Relaxed structures: Al0.4375Ga0.5625As0.25Sb0.75/InAs0.8125Sb0.1875 on InAs(001)

Each layer is strained to the substrate's lattice, and an alloy is one quasirandom cell.

A superlattice of the two layers (Al12As25Ga12In24Sb23), relaxed in r2SCAN:
96
Lattice="8.6069 0 0 0 8.6069 0 0 0 36.6173" pbc="T T T"
Al 4.311 4.188 0.715
Al 8.605 4.312 0.667
Al 0.092 0.001 0.754
Ga 4.227 0.084 0.803
As 2.139 0.012 2.185
Sb 2.139 4.296 2.205
Sb 6.468 0.016 2.251
Sb 6.472 4.297 2.254
Al 2.134 2.04 3.627
Ga 2.152 6.557 3.617
Al 6.477 2.152 3.812
Ga 6.456 6.467 3.776
Sb 4.241 2.136 5.233
Sb 4.247 6.475 5.223
Sb 0.07 2.133 5.273
Sb 0.059 6.476 5.254
Ga 4.184 4.307 6.744
Ga 0.113 0.008 6.811
Al 0.143 4.294 6.805
Ga 4.195 8.606 6.768
As 2.176 0.011 8.213
Sb 6.436 0.012 8.193
As 2.187 4.291 8.219
Sb 6.43 4.289 8.204
Ga 2.17 6.462 9.517
Al 2.247 2.146 9.579
Ga 6.445 6.474 9.682
Ga 6.347 2.129 9.755
Sb 0.039 2.134 11.107
As 4.239 2.121 11.106
Sb 0.054 6.477 11.106
Sb 4.254 6.467 11.119
Al 4.269 4.185 12.505
Ga 4.194 0.081 12.588
Al 0.018 4.305 12.607
Al 0.126 0.005 12.688
As 2.182 0.015 14.096
Sb 6.427 0.016 14.061
Sb 2.177 4.289 14.118
Sb 6.417 4.295 14.071
Ga 2.186 6.557 15.53
Al 2.173 2.035 15.553
Al 6.428 2.148 15.632
Ga 6.409 6.469 15.591
Sb 0.018 2.127 17.072
Sb 4.278 2.13 17.148
Sb 0.008 6.48 17.053
Sb 4.282 6.481 17.131
In 8.599 0.008 18.845
In 0.02 4.295 18.8
In 4.281 4.309 18.874
In 4.306 8.605 18.918
As 6.478 4.285 20.346
As 2.125 0.02 20.396
As 6.478 0.019 20.401
As 2.124 4.286 20.387
In 6.453 2.164 21.946
In 6.537 6.444 21.862
In 2.068 6.455 21.871
In 2.152 2.154 21.954
As 4.305 2.157 23.5
As 8.603 2.157 23.465
Sb 4.305 6.452 23.501
As 8.603 6.452 23.468
In 8.604 0.004 24.983
In 8.606 4.301 24.988
In 4.305 0.087 25.129
In 4.304 4.217 25.135
As 2.098 0.015 26.58
As 6.508 0.015 26.581
As 2.099 4.291 26.581
As 6.508 4.291 26.582
In 2.05 2.155 28.117
In 6.557 2.154 28.114
In 2.064 6.454 28.098
In 6.543 6.456 28.096
Sb 4.306 2.158 29.741
As 8.605 2.158 29.729
Sb 4.306 6.452 29.744
As 8.605 6.452 29.728
In 0.002 0.016 31.247
In 8.599 4.292 31.268
In 4.302 0.003 31.469
In 4.313 4.304 31.485
As 2.083 0.023 32.875
As 6.524 0.023 32.871
As 2.086 4.284 32.884
As 6.522 4.285 32.923
In 2.109 2.15 34.441
In 2.036 6.46 34.356
In 6.577 6.484 34.381
In 6.498 2.125 34.465
As 0.012 2.135 36.046
As 4.291 2.119 35.969
As 0.016 6.48 36.033
Sb 4.296 6.474 35.964
